Relaxed structures: amorphous Zr54La31Hf15 oxide

A learned potential made each cell by melting and quenching, and DFT then relaxed it at 0 K.

A cell of the glass, with its volume free (Hf5La10O63Zr19), relaxed in r2SCAN+rVV10:
97
Lattice="10.907 0 0 0 10.907 0 0 0 10.907" pbc="T T T"
O 9.842 0.401 0.047
O 4.236 9.448 0.068
O 6.392 7.485 0.194
Zr 7.204 5.437 0.257
O 2.199 4.625 0.614
O 7.553 3.42 0.674
O 1.641 8.113 0.844
O 2.046 10.835 0.81
Hf 4.228 0.475 1.033
O 9.085 5.39 1.041
Zr 0.393 1.289 1.136
Zr 10.432 7.046 1.186
O 4.46 2.514 1.272
La 4.138 7.012 1.318
O 10.742 3.31 1.357
La 7.705 9.142 1.527
O 6.16 0.261 1.608
O 6.083 5.453 2.01
O 10.559 8.832 2.218
O 8.976 1.584 2.374
Zr 8.843 3.694 2.358
Zr 1.626 9.401 2.546
O 2.011 2.348 2.603
Zr 1.574 4.265 2.63
O 0.257 5.823 2.639
O 8.604 7.368 2.744
Hf 5.059 3.794 2.751
O 3.465 5.119 2.892
O 3.555 10.696 2.947
O 0.509 0.341 3.004
O 5.882 8.039 3.002
O 3.166 8.119 3.098
Zr 7.178 0.893 3.272
O 6.848 2.895 3.255
O 8.651 10.276 3.642
O 10.374 3.127 3.857
O 8.522 4.914 4.015
Zr 7.047 6.553 3.976
Zr 9.759 8.544 4.127
Zr 4.568 9.188 4.21
Zr 10.047 1.186 4.326
O 0.889 9.014 4.413
O 6.014 10.617 4.447
O 4.386 2.913 4.462
O 5.722 5.137 4.533
La 2.702 1.392 4.635
O 1.459 4.484 4.824
O 8.149 1.423 5.141
Zr 10.37 4.783 5.167
O 10.149 6.832 5.196
La 3.521 5.497 5.346
O 7.74 7.921 5.305
O 4.724 7.673 5.62
O 0.511 0.893 5.792
La 6.53 3.18 5.792
O 3.52 10.083 5.862
O 9.658 9.337 6.096
La 7.459 10.402 6.443
O 9.782 3.317 6.539
La 1.033 9.519 6.617
O 7.661 5.581 6.76
O 2.247 7.193 6.777
O 5.788 1.27 6.93
Zr 9.045 7.337 6.92
O 4.653 4.445 7.197
O 10.351 5.682 7.333
Hf 3.93 8.255 7.393
O 2.722 1.753 7.458
Hf 4.222 0.534 7.869
O 5.473 9.689 7.915
La 0.393 1.757 8.114
Zr 8.936 4.334 8.085
Zr 6.06 5.324 8.23
O 10.659 8.076 8.198
O 8.019 8.616 8.217
O 9.021 0.455 8.273
O 7.171 3.362 8.263
O 2.959 9.826 8.294
Zr 1.131 6.472 8.449
O 5.296 7.178 8.404
O 1.537 4.459 8.758
O 0.658 10.326 9.174
O 7.944 5.808 9.292
O 2.699 7.498 9.307
Zr 6.401 8.676 9.431
Zr 9.607 9.738 9.437
O 9.811 3.219 9.502
O 4.418 1.094 9.835
La 3.53 3.364 9.874
La 7.775 1.65 10.082
O 5.416 4.864 10.115
Zr 2.277 9.352 10.192
O 7.404 10.195 10.241
O 0.168 6.184 10.272
O 1.332 2.253 10.364
Hf 0.447 4.201 10.543
O 9.273 8.306 10.864

A cell of the glass, with its volume free (Hf5La12O66Zr19), relaxed in r2SCAN+rVV10:
102
Lattice="11.279 0 0 0 11.279 0 0 0 11.279" pbc="T T T"
O 2.001 5.989 0.103
O 2.135 0.291 0.164
La 0.135 7.524 0.307
La 9.25 0.75 0.421
La 5.999 4.168 0.63
O 8.058 5.194 0.747
La 4.045 7.493 0.691
Zr 2.482 4.36 1.044
O 1.99 8.532 1.234
O 6.259 8.408 1.356
Zr 6.225 10.51 1.417
Zr 9.797 4.216 1.545
O 3.25 2.275 1.604
Zr 7.872 7.189 1.632
O 8.572 2.594 1.8
O 0.597 3.703 1.798
O 4.128 5.288 1.813
O 10.049 6.255 1.829
O 5.578 1.243 1.931
O 10.594 0.089 2.191
La 1.396 0.978 2.443
O 7.909 11.229 2.545
O 8.686 8.468 2.949
O 6.262 3.538 2.991
O 6.754 6.171 3.023
O 2.603 10.426 3.104
O 3.765 7.631 3.163
Hf 1.928 8.553 3.228
Hf 4.432 2.496 3.286
O 1.357 6.276 3.327
Zr 7.422 1.772 3.386
O 2.774 3.923 3.422
O 5.392 10.122 3.353
O 11.228 8.845 3.531
O 10.017 4.286 3.583
Zr 9.668 10.341 3.734
Zr 0.873 4.318 3.918
Zr 3.653 5.794 4.003
La 10.237 6.863 4.138
O 3.131 1.321 4.305
O 0.43 2.328 4.419
O 9.101 1.172 4.536
La 6.568 8.425 4.456
O 5.724 1.392 4.612
Hf 3.958 10.636 4.642
Zr 6.64 4.96 4.714
O 4.787 3.909 4.97
O 7.915 3.374 5.089
O 8.166 6.457 5.137
O 5.121 6.556 5.241
O 8.308 9.85 5.193
Hf 9.899 2.96 5.254
O 2.426 9.145 5.299
O 11.069 10.665 5.443
O 2.53 6.126 5.644
O 11.159 4.687 5.714
O 4.899 9.303 5.958
La 1.466 1.151 6.321
Zr 4.8 2.243 6.356
O 3.893 0.374 6.507
Zr 3.544 7.721 6.502
O 10.457 7.406 6.593
O 2.892 2.85 6.819
Zr 0.293 9.247 6.841
La 8.581 0.152 6.853
O 6.799 5.24 6.908
O 10.43 2.082 7.007
Zr 8.632 6.11 7.068
O 6.336 1.304 7.409
O 1.824 7.982 7.631
La 0.868 5.826 7.723
O 10.094 9.965 7.956
O 1.406 10.684 8.001
O 5.123 3.524 8.091
O 9.535 4.617 8.104
O 4.837 7.697 8.102
O 7.142 10.08 8.131
La 5.011 10.418 8.228
O 3.384 5.404 8.387
Zr 5.448 5.791 8.58
O 7.867 6.941 8.672
Zr 3.085 3.42 8.801
O 1.036 3.575 8.755
Zr 6.792 2.56 8.982
Hf 10.403 2.881 8.957
O 8.647 1.776 9.109
O 3.548 1.331 9.243
La 8.637 9.117 9.548
O 7.149 4.452 9.606
O 10.695 6.519 9.58
Zr 0.933 11.004 9.956
O 11.095 1.318 10.086
Zr 8.875 5.64 10.089
O 5.361 6.109 10.566
O 5.969 2.04 10.655
O 9.987 3.912 10.735
O 10.887 9.772 10.713
O 3.581 3.542 10.807
O 8.787 7.462 11.131
Zr 4.015 1.205 11.207
O 7.699 10.512 11.239
O 4.815 10.603 11.176

A cell of the glass, with its volume free (Hf6La10O65Zr19), relaxed in r2SCAN+rVV10:
100
Lattice="11.0248 0 0 0 11.0248 0 0 0 11.0248" pbc="T T T"
O 2.387 4.84 0.161
O 10.986 6.769 0.449
Hf 4.128 1.212 0.628
O 9.362 1.434 0.564
O 2.481 8.946 0.712
O 10.499 10.055 0.701
O 7.884 3.547 0.788
O 6.207 8 0.761
O 7.641 10.652 0.826
O 6.027 1.884 0.904
O 5.617 4.946 0.901
Zr 1.323 3.088 0.953
O 3.933 6.774 0.961
O 10.562 4.041 1.08
Zr 1.281 10.523 1.216
O 3.46 2.946 1.436
O 8.732 6.247 1.583
Zr 7.783 1.473 1.895
O 1.093 1.407 2.033
Zr 3.496 5.081 2.027
La 9.01 8.803 2.15
La 4.444 8.92 2.136
O 3.377 0.084 2.224
Zr 7.301 4.964 2.212
O 1.796 6.611 2.173
Hf 11.019 5.657 2.332
O 1.636 4.281 2.781
O 0.885 10.049 3.215
O 8.766 0.246 3.341
O 7.698 3.205 3.341
O 6.639 8.696 3.287
O 6.237 0.738 3.392
O 5.199 4.926 3.362
O 10.494 7.283 3.482
Zr 2.135 0.725 3.841
O 3.736 7.562 3.881
O 10.408 4.646 4.154
O 7.88 5.813 4.154
O 3.178 2.346 4.362
La 5.427 2.693 4.515
La 1.618 8.231 4.534
O 8.98 9.063 4.524
Hf 7.009 10.254 4.451
La 5.697 6.937 4.775
O 0.573 1.37 5.017
Zr 9.905 0.064 5.052
Zr 8.769 3.819 5.068
O 2.962 10.419 5.097
La 1.547 3.74 5.202
Zr 9.301 7.056 5.191
O 5.637 9.43 5.716
O 9.211 1.97 5.849
O 6.965 3.709 6.141
O 0.046 9.963 6.216
O 8.008 10.63 6.237
O 5.461 1.175 6.323
O 0.044 7.058 6.274
O 9.18 5.252 6.546
O 7.751 7.618 6.487
O 3.064 4.961 6.627
Zr 3.807 0.092 6.792
O 2.346 8.078 6.837
O 5.263 6.849 7.011
O 2.78 1.825 7.261
O 0.537 3.694 7.329
Zr 6.686 9.116 7.41
La 7.471 1.597 7.518
Zr 3.377 6.67 7.67
La 0.507 1.202 7.824
La 7.135 5.503 7.835
Zr 10.887 5.524 7.848
Zr 0.47 8.738 7.85
O 2.159 10.442 8.044
O 4.779 9.992 8.266
O 10.097 7.368 8.664
La 2.847 3.624 8.802
O 1.675 5.921 8.826
O 10.579 10.256 8.859
O 7.533 10.508 8.94
O 9.449 1.548 9.035
O 6.44 7.963 9.108
O 7.493 3.276 9.185
O 4.991 4.951 9.254
O 9.741 4.934 9.401
O 3.81 7.557 9.591
O 1.466 8.481 9.59
Zr 3.137 9.693 9.653
O 4.543 2.301 9.895
O 0.682 2.708 10.066
O 7.361 5.832 10.196
Hf 9.293 10.801 10.254
Zr 9.504 3.125 10.388
Zr 9.201 6.757 10.449
Hf 6.068 3.504 10.535
Hf 5.426 6.603 10.533
Zr 6.59 9.512 10.511
O 8.646 8.684 10.642
O 2.412 0.432 10.68
Zr 1.977 6.959 10.986
O 4.798 10.324 11.013

A cell of the glass, with its volume free (Hf5La12O66Zr19), relaxed in r2SCAN+rVV10:
102
Lattice="11.2771 0 0 0 11.2771 0 0 0 11.2771" pbc="T T T"
O 10.276 1.932 0.131
O 8.547 8.973 0.309
Zr 3.961 9.883 0.3
O 1.862 9.531 0.619
O 7.371 5.464 0.724
Hf 2.68 1.751 0.926
La 7.647 0.032 1.037
O 4.349 2.903 1.15
O 9.385 4.061 1.188
O 9.974 6.683 1.252
O 1.672 3.527 1.593
O 1.827 6.556 1.625
O 0.894 1.025 1.678
Zr 11.022 2.851 1.835
O 4.523 8.67 1.898
O 9.848 10.515 1.872
O 3.514 0.115 2.062
La 3.596 5 2.077
Zr 9.279 8.472 2.187
O 7.394 7.576 2.344
Zr 8.441 5.368 2.516
O 7.198 1.802 2.555
Zr 0.242 6.415 2.812
O 0.104 8.457 2.848
La 2.363 9.421 3.035
O 9.931 1.723 3.176
O 10.567 4.519 3.257
O 6.54 10.265 3.348
La 5.042 1.348 3.443
O 5.182 6.245 3.522
Zr 5.734 8.221 3.497
O 9.441 6.817 3.683
Zr 10.48 11.068 3.678
O 4.526 3.541 3.983
O 7.555 4.269 4.005
Zr 8.189 2.259 4.217
O 9.242 9.431 4.246
O 1.103 10.986 4.198
O 1.186 5.915 4.49
O 1.103 2.679 4.661
O 4.067 8.715 4.665
Zr 5.602 4.926 5.015
O 6.756 1.133 5.092
Zr 7.456 10.411 5.121
O 9.146 0.455 5.179
O 7.082 8.312 5.176
O 3.699 0.259 5.302
Zr 11.228 4.283 5.3
Zr 1.861 1.123 5.535
Zr 9.386 7.564 5.661
O 9.567 2.96 5.87
O 9.81 5.638 6.102
O 4.003 5.185 6.277
O 6.894 6.075 6.257
O 11.152 8.189 6.327
La 2.167 6.837 6.433
Hf 4.069 9.803 6.471
O 0.359 0.421 6.647
O 6.094 3.505 6.553
O 2.138 9.377 6.727
O 6.171 10.057 6.715
O 1.069 4.675 6.886
Hf 9.768 1.195 7.068
O 2.597 2.15 7.285
La 8.144 4.466 7.304
Zr 4.258 3.414 7.369
Zr 6.532 7.83 7.362
O 4.419 7.891 7.402
O 8.607 8.017 7.471
Zr 0.326 9.79 7.619
O 9.617 10.46 7.696
O 8.055 1.586 8.046
O 4.093 10.769 8.248
O 10.536 2.374 8.544
O 4.86 2.095 8.845
O 2.109 6.553 8.824
La 6.277 0.113 8.934
O 6.127 6.389 8.897
Zr 2.894 0.919 9
O 3.815 4.457 9.004
La 1.137 4.03 9.056
O 6.912 9.039 9.1
O 1.329 10.947 9.051
Zr 4.14 6.535 9.267
Hf 8.93 9.058 9.378
O 11.009 8.894 9.469
O 8.328 4.057 9.667
Zr 8.935 2.075 9.919
O 8.678 7.067 9.943
O 8.978 11.137 10.157
O 1.858 2.146 10.36
O 11.179 5.384 10.359
O 3.882 8.231 10.381
O 7.086 1.742 10.743
La 5.753 3.714 10.664
O 3.668 0.48 10.823
La 1.215 7.496 10.768
Hf 9.257 5.455 10.87
La 0.059 11.086 11.089
O 4.545 5.747 11.227
La 6.529 7.628 11.227
O 5.928 10.225 11.259

A cell of the glass, with its volume free (Hf5La10O63Zr19), relaxed in r2SCAN+rVV10:
97
Lattice="11.0817 0 0 0 11.0817 0 0 0 11.0817" pbc="T T T"
O 4.981 2.002 0.12
O 0.03 5.477 0.073
La 0.679 8.795 0.195
O 5.016 8.065 0.255
O 8.309 1.961 0.371
Zr 1.28 1.833 0.483
O 10.894 0.215 0.593
O 6.628 4.014 0.582
Zr 1.894 5.57 0.84
O 2.102 3.549 1.088
La 8.988 4.199 1.141
O 5.583 10.724 1.14
O 4.033 5.668 1.225
O 8.01 9.057 1.394
O 2.635 0.628 1.493
O 1.924 7.434 1.718
La 4.698 3.454 1.907
O 10.166 7.614 2.168
Zr 4.264 7.441 2.354
La 9.626 10.659 2.503
O 7.76 5.667 2.667
O 3.748 9.416 2.675
Zr 8.167 7.614 2.846
O 6.058 8.223 2.894
O 0.701 9.586 2.948
O 9.605 2.713 3.003
Zr 5.535 10.358 3.231
O 1.47 5.366 3.265
Zr 2.325 10.738 3.323
O 7.388 0.287 3.394
Zr 0.675 7.399 3.449
O 6.538 3.285 3.502
O 4.951 5.805 3.765
O 4.169 0.683 3.93
O 3.564 3.518 3.852
O 1.371 1.334 4.141
Zr 8.008 2.113 4.128
O 2.881 7.401 4.141
O 8.909 8.934 4.243
Hf 6.777 5.097 4.489
O 10.332 6.142 4.495
La 10.983 3.83 4.583
Hf 3.074 5.316 4.6
O 9.63 0.471 4.682
O 7.667 6.88 5.09
O 6.075 9.881 5.144
Hf 3.027 2.09 5.163
O 8.418 3.86 5.307
O 2.435 10.136 5.331
O 0.611 8.07 5.509
Zr 8.022 10.433 5.538
O 1.976 3.872 5.757
Zr 9.618 7.541 5.794
O 7.576 1.355 6.071
Zr 2.668 8.313 6.112
La 0.313 0.026 6.238
O 4.746 2.313 6.184
O 5.907 5.014 6.328
O 3.213 6.268 6.414
O 9.624 9.495 6.597
O 10.517 2.395 6.674
O 2.219 1.307 6.901
La 5.237 0.115 7.171
Hf 8.71 2.988 7.196
La 6.285 7.435 7.152
O 4.377 8.924 7.291
O 7.272 9.818 7.397
O 8.928 7.213 7.647
Zr 5.049 3.643 7.659
O 9.282 4.562 8.113
O 2.13 8.1 8.078
La 1.259 2.893 8.263
O 0.716 5.302 8.39
Zr 2.533 6.025 8.378
O 3.304 4.121 8.518
O 5.476 1.868 8.633
Zr 8.942 9.241 8.612
O 10.361 10.865 8.66
O 8.26 1.939 8.834
O 4.664 6.675 8.79
O 6.474 4.204 8.991
Zr 10.001 6.011 9.344
Zr 3.838 8.513 9.429
O 7.114 8.11 9.495
O 5.078 10.228 9.619
O 10.266 8.063 9.706
Zr 9.566 0.982 10.115
O 2.435 1.462 10.053
Zr 6.693 2.538 10.217
O 8.177 10.482 10.15
O 10.935 2.543 10.259
O 2.423 6.782 10.29
O 2.645 9.712 10.531
O 8.491 5.743 10.595
La 6.164 6.018 10.56
Zr 3.949 0.287 10.974
Hf 6.652 9.44 11.015

A cell of the glass, with its volume free (Hf5La12O66Zr19), relaxed in r2SCAN+rVV10:
102
Lattice="11.2722 0 0 0 11.2722 0 0 0 11.2722" pbc="T T T"
La 2.143 1.675 0.058
O 4.921 8.999 0.412
O 3.857 4.075 0.548
La 0.918 9.063 0.462
O 0.809 6.667 0.593
O 7.293 2.544 0.706
O 9.639 9.767 0.671
O 4.223 1.201 1.05
O 5.911 6.165 0.952
La 7.257 8.311 0.993
Hf 9.378 2.179 1.063
Zr 1.869 4.972 1.186
O 11.248 1.653 1.322
Zr 7.454 4.648 1.295
O 8.69 6.222 1.331
Zr 4.314 7.245 1.63
O 1.878 11.179 1.867
O 6.758 10.703 1.955
O 1.969 3.044 2.14
O 2.651 8.453 2.097
La 4.09 10.403 2.317
O 9.153 3.642 2.606
O 3.156 5.89 2.614
O 8.999 0.943 2.739
La 4.271 3.126 2.834
O 11.2 8.414 2.84
Zr 9.757 9.869 2.814
O 6.329 4.26 2.93
O 0.62 5.507 2.916
O 5.513 8.243 2.882
O 8.504 8.344 3.018
Zr 1.066 1.291 3.05
Zr 1.555 7.245 3.338
O 5.108 1.017 3.644
La 9.719 6.083 3.63
Zr 7.115 0.39 3.684
O 11.186 11.034 3.974
O 2.664 1.546 4.442
Zr 9.377 2.413 4.445
O 7.321 2.28 4.499
O 7.556 6.07 4.485
O 0.186 2.506 4.634
O 8.663 10.401 4.561
O 3.558 9.952 4.74
La 6.845 8.21 4.842
Zr 6.8 4.313 4.991
O 4.786 4.118 5.201
O 1.837 7.655 5.215
O 6.215 10.595 5.197
Zr 4.377 0.382 5.43
O 8.946 4.052 5.494
O 4.769 7.033 5.631
Zr 10.357 10.681 5.825
O 10.686 5.949 5.939
Zr 1.596 2.259 6.116
O 10.4 8.807 6.118
O 9.42 1.243 6.166
Zr 3.492 8.491 6.188
O 2.543 3.971 6.696
O 5.593 1.353 6.832
Hf 4.324 5.378 6.76
O 3.082 1.015 6.943
O 0.563 0.506 6.974
O 6.37 5.255 7.057
Zr 10.087 4.573 7.2
O 7.454 8.275 7.236
La 0.537 7.553 7.339
O 4.836 9.564 7.311
O 3.038 6.79 7.611
O 2.149 9.409 7.613
La 6.891 10.7 7.559
O 0.266 3.056 7.66
O 8.983 2.896 8.101
O 9.395 10.694 8.113
Hf 4.475 2.052 8.331
Zr 10.248 1.303 8.352
Hf 7.282 6.721 8.38
O 8.861 5.448 8.541
O 0.287 5.48 8.548
Zr 2.046 11.192 8.543
Hf 1.821 4.152 8.715
O 4.065 4.286 8.741
O 2.449 2.217 9
O 5.517 6.843 9.244
O 4.257 0.338 9.302
O 6.197 2.231 9.372
La 4.085 8.682 9.521
O 0.413 0.589 9.615
O 10.922 8.441 9.681
Zr 7.957 3.184 9.764
Zr 9.241 9.564 9.874
O 7.226 10.13 9.906
O 8.336 7.697 10.009
O 9.074 1.414 10.301
O 2.334 10.118 10.296
O 6.864 4.768 10.441
Zr 4.844 5.241 10.493
La 10.197 6.105 10.595
O 1.324 4.061 10.687
O 3.456 6.646 11.04
La 6.099 0.588 11.153
O 9.322 3.938 11.196
